Relaxed structures: SrLaTi2O6

In SrLaTi2O6, every Ti atom was replaced by Zr or Nb. Each began in the structure of SrLaTi2O6, and the atoms and the lattice relaxed within its symmetry.

SrLaTi2O6 (I-42m), relaxed in r2SCAN+rVV10 (our DFT code):
{"group": "I-42m", "cell": {"a": 5.503, "c": 7.887}, "sites": [["La", "2b", 0, 0, 0.5], ["O", "4c", 0, 0.5, 0], ["O", "8i", 0.211, 0.211, 0.7457], ["Sr", "2a", 0, 0, 0], ["Ti", "4d", 0, 0.5, 0.25]]}

SrLaTi2O6 (I-42m), relaxed in r2SCAN-L (VASP):
{"group": "I-42m", "cell": {"a": 5.525, "c": 7.922}, "sites": [["La", "2b", 0, 0, 0.5], ["O", "4c", 0, 0.5, 0], ["O", "8i", 0.2092, 0.2092, 0.745], ["Sr", "2a", 0, 0, 0], ["Ti", "4d", 0, 0.5, 0.25]]}

SrLaZr2O6 (I-42m), unstable to distortion according to a learned potential, relaxed in PBEsol (our DFT code):
{"group": "I-42m", "cell": {"a": 5.715, "c": 8.386}, "sites": [["La", "2b", 0, 0, 0.5], ["O", "4c", 0, 0.5, 0], ["O", "8i", 0.1813, 0.1813, 0.7447], ["Sr", "2a", 0, 0, 0], ["Zr", "4d", 0, 0.5, 0.25]]}

SrLaZr2O6 (I-42m), unstable to distortion according to a learned potential, relaxed in r2SCAN+rVV10 (our DFT code):
{"group": "I-42m", "cell": {"a": 5.734, "c": 8.417}, "sites": [["La", "2b", 0, 0, 0.5], ["O", "4c", 0, 0.5, 0], ["O", "8i", 0.1827, 0.1827, 0.7451], ["Sr", "2a", 0, 0, 0], ["Zr", "4d", 0, 0.5, 0.25]]}

SrLaZr2O6 (I-42m), unstable to distortion according to a learned potential, relaxed in r2SCAN-L (VASP):
{"group": "I-42m", "cell": {"a": 5.76, "c": 8.438}, "sites": [["La", "2b", 0, 0, 0.5], ["O", "4c", 0, 0.5, 0], ["O", "8i", 0.183, 0.183, 0.7447], ["Sr", "2a", 0, 0, 0], ["Zr", "4d", 0, 0.5, 0.25]]}

SrLaNb2O6 (I-42m), unstable to distortion according to a learned potential, relaxed in PBEsol (our DFT code):
{"group": "I-42m", "cell": {"a": 5.636, "c": 8.129}, "sites": [["La", "2b", 0, 0, 0.5], ["Nb", "4d", 0, 0.5, 0.25], ["O", "4c", 0, 0.5, 0], ["O", "8i", 0.204, 0.204, 0.7497], ["Sr", "2a", 0, 0, 0]]}

SrLaNb2O6 (I-42m), unstable to distortion according to a learned potential, relaxed in r2SCAN+rVV10 (our DFT code):
{"group": "I-42m", "cell": {"a": 5.654, "c": 8.164}, "sites": [["La", "2b", 0, 0, 0.5], ["Nb", "4d", 0, 0.5, 0.25], ["O", "4c", 0, 0.5, 0], ["O", "8i", 0.2038, 0.2038, 0.7496], ["Sr", "2a", 0, 0, 0]]}

SrLaNb2O6 (I-42m), unstable to distortion according to a learned potential, relaxed in r2SCAN-L (VASP):
{"group": "I-42m", "cell": {"a": 5.675, "c": 8.197}, "sites": [["La", "2b", 0, 0, 0.5], ["Nb", "4d", 0, 0.5, 0.25], ["O", "4c", 0, 0.5, 0], ["O", "8i", 0.2026, 0.2026, 0.749], ["Sr", "2a", 0, 0, 0]]}

SrLaZr2O6 (I-42m), held on the lattice of SrLaTi2O6, relaxed in r2SCAN (our DFT code):
{"group": "I-42m", "cell": {"a": 5.52, "c": 7.906}, "sites": [["La", "2b", 0, 0, 0.5], ["O", "4c", 0, 0.5, 0], ["O", "8i", 0.1788, 0.1788, 0.7481], ["Sr", "2a", 0, 0, 0], ["Zr", "4d", 0, 0.5, 0.25]]}

SrLaZr2O6 (I-42m), held on the lattice of SrLaTi2O6, relaxed in PBEsol (our DFT code):
{"group": "I-42m", "cell": {"a": 5.484, "c": 7.868}, "sites": [["La", "2b", 0, 0, 0.5], ["O", "4c", 0, 0.5, 0], ["O", "8i", 0.1766, 0.1766, 0.7482], ["Sr", "2a", 0, 0, 0], ["Zr", "4d", 0, 0.5, 0.25]]}

SrLaZr2O6 (I-42m), held on the lattice of SrLaTi2O6, relaxed in r2SCAN+rVV10 (our DFT code):
{"group": "I-42m", "cell": {"a": 5.504, "c": 7.887}, "sites": [["La", "2b", 0, 0, 0.5], ["O", "4c", 0, 0.5, 0], ["O", "8i", 0.1783, 0.1783, 0.7483], ["Sr", "2a", 0, 0, 0], ["Zr", "4d", 0, 0.5, 0.25]]}

SrLaZr2O6 (I-42m), held on the lattice of SrLaTi2O6, relaxed in r2SCAN-L (VASP):
{"group": "I-42m", "cell": {"a": 5.525, "c": 7.923}, "sites": [["La", "2b", 0, 0, 0.5], ["O", "4c", 0, 0.5, 0], ["O", "8i", 0.1783, 0.1783, 0.7477], ["Sr", "2a", 0, 0, 0], ["Zr", "4d", 0, 0.5, 0.25]]}
